Relaxed structures: CoAl(110) on TiO2-ended SrTiO3(001) (cubic perovskite structure)

The metal film is strained to fit the substrate, and the learned potential PET-MAD placed it. DFT then relaxed the substrate's upper half and the film's two nearest planes, with the rest of the film rigid.

The substrate's slab alone (27 O, 9 Sr and 9 Ti atoms), relaxed in r2SCAN+rVV10:
45
Lattice="3.8971 3.8971 0 -7.7941 3.8971 0 0 0 28.9519" pbc="T T F"
O -1.949 1.948 5.5
O 1.948 1.949 5.5
O -1.949 5.846 5.5
Sr 0.001 0.001 5.688
Sr -3.896 3.898 5.688
Sr 0.001 3.898 5.688
O -3.897 1.949 7.447
Ti -1.947 1.949 7.401
O 0 1.949 7.447
Ti 1.95 1.949 7.401
O -5.844 3.897 7.447
O -1.947 3.897 7.447
O 1.95 3.897 7.447
O -3.897 5.846 7.447
Ti -1.947 5.846 7.401
Sr 0 0 9.417
O -1.949 1.948 9.417
O 1.949 1.949 9.417
Sr -3.897 3.897 9.417
Sr 0 3.897 9.417
O -1.949 5.846 9.417
Ti -1.968 1.926 11.331
Ti -5.864 5.823 11.331
Ti -1.967 5.822 11.332
O -3.888 1.964 11.351
O 0.009 1.964 11.352
O -5.834 3.908 11.352
O -1.936 3.909 11.352
O 1.961 3.909 11.352
O -3.887 5.861 11.351
O -1.939 1.962 13.313
O 1.962 1.963 13.313
O -1.935 5.86 13.314
Sr -3.914 3.878 13.423
Sr -0.015 3.877 13.422
Sr 3.88 3.88 13.421
Ti -1.991 5.794 15.148
Ti -1.992 1.898 15.15
O -3.863 1.987 15.242
O 0.036 1.984 15.239
O -5.813 3.939 15.24
O -1.917 3.938 15.24
O 1.978 3.939 15.241
Ti -5.888 5.795 15.15
O -3.861 5.883 15.243

The substrate's slab alone (27 O, 9 Sr and 9 Ti atoms), relaxed in r2SCAN+rVV10:
45
Lattice="3.8971 3.8971 0 -7.7941 3.8971 0 0 0 28.9519" pbc="T T F"
O -1.949 1.948 5.5
O 1.948 1.949 5.5
O -1.949 5.846 5.5
Sr 0.001 0.001 5.688
Sr -3.896 3.898 5.688
Sr 0.001 3.898 5.688
O -3.897 1.949 7.447
Ti -1.947 1.949 7.401
O 0 1.949 7.447
Ti 1.95 1.949 7.401
O -5.844 3.897 7.447
O -1.947 3.897 7.447
O 1.95 3.897 7.447
O -3.897 5.846 7.447
Ti -1.947 5.846 7.401
Sr 0 0 9.417
O -1.949 1.948 9.417
O 1.949 1.949 9.417
Sr -3.897 3.897 9.417
Sr 0 3.897 9.417
O -1.949 5.846 9.417
Ti -1.934 1.935 11.333
Ti -5.832 5.833 11.333
Ti -1.934 5.833 11.333
O -3.904 1.956 11.353
O -0.007 1.957 11.353
O -5.855 3.903 11.353
O -1.958 3.903 11.353
O 1.94 3.903 11.353
O -3.904 5.854 11.353
O -1.961 1.961 13.315
O 1.936 1.961 13.315
O -1.961 5.858 13.315
Sr -3.88 3.88 13.422
Sr 0.017 3.88 13.422
Sr -3.88 7.777 13.422
Ti -1.9 1.9 15.153
O -3.938 1.986 15.244
O -0.041 1.986 15.244
O -5.883 3.938 15.244
O -1.986 3.938 15.244
O 1.911 3.938 15.244
Ti -5.797 5.797 15.153
Ti -1.9 5.797 15.153
O -3.938 5.883 15.244

The strained film alone (16 Al and 16 Co atoms), relaxed in r2SCAN+rVV10:
32
Lattice="3.8971 3.8971 0 -7.7941 3.8971 0 0 0 28.9519" pbc="T T F"
Al -1.934 3.043 17.363
Al -6.805 4.017 17.363
Al 0.015 4.992 17.363
Al -4.857 5.966 17.363
Co 0.502 2.553 17.514
Co -4.369 3.528 17.514
Co 2.451 4.502 17.514
Co -2.42 5.476 17.514
Al -0.474 1.58 19.423
Al 1.475 3.529 19.423
Al -3.397 4.503 19.423
Al -1.448 6.451 19.423
Co -2.91 2.067 19.454
Co -0.961 4.016 19.454
Co -5.832 4.99 19.454
Co -3.884 6.938 19.454
Co 0.5 2.554 21.418
Al -1.936 3.041 21.418
Co -4.371 3.528 21.418
Al -6.807 4.015 21.418
Co 2.449 4.502 21.418
Al 0.013 4.989 21.418
Co -2.423 5.477 21.418
Al -4.858 5.964 21.418
Al -0.474 1.58 23.411
Co -2.91 2.067 23.411
Al 1.474 3.528 23.411
Co -0.961 4.015 23.411
Al -3.397 4.502 23.411
Co -5.833 4.989 23.411
Al -1.448 6.451 23.411
Co -3.884 6.938 23.411
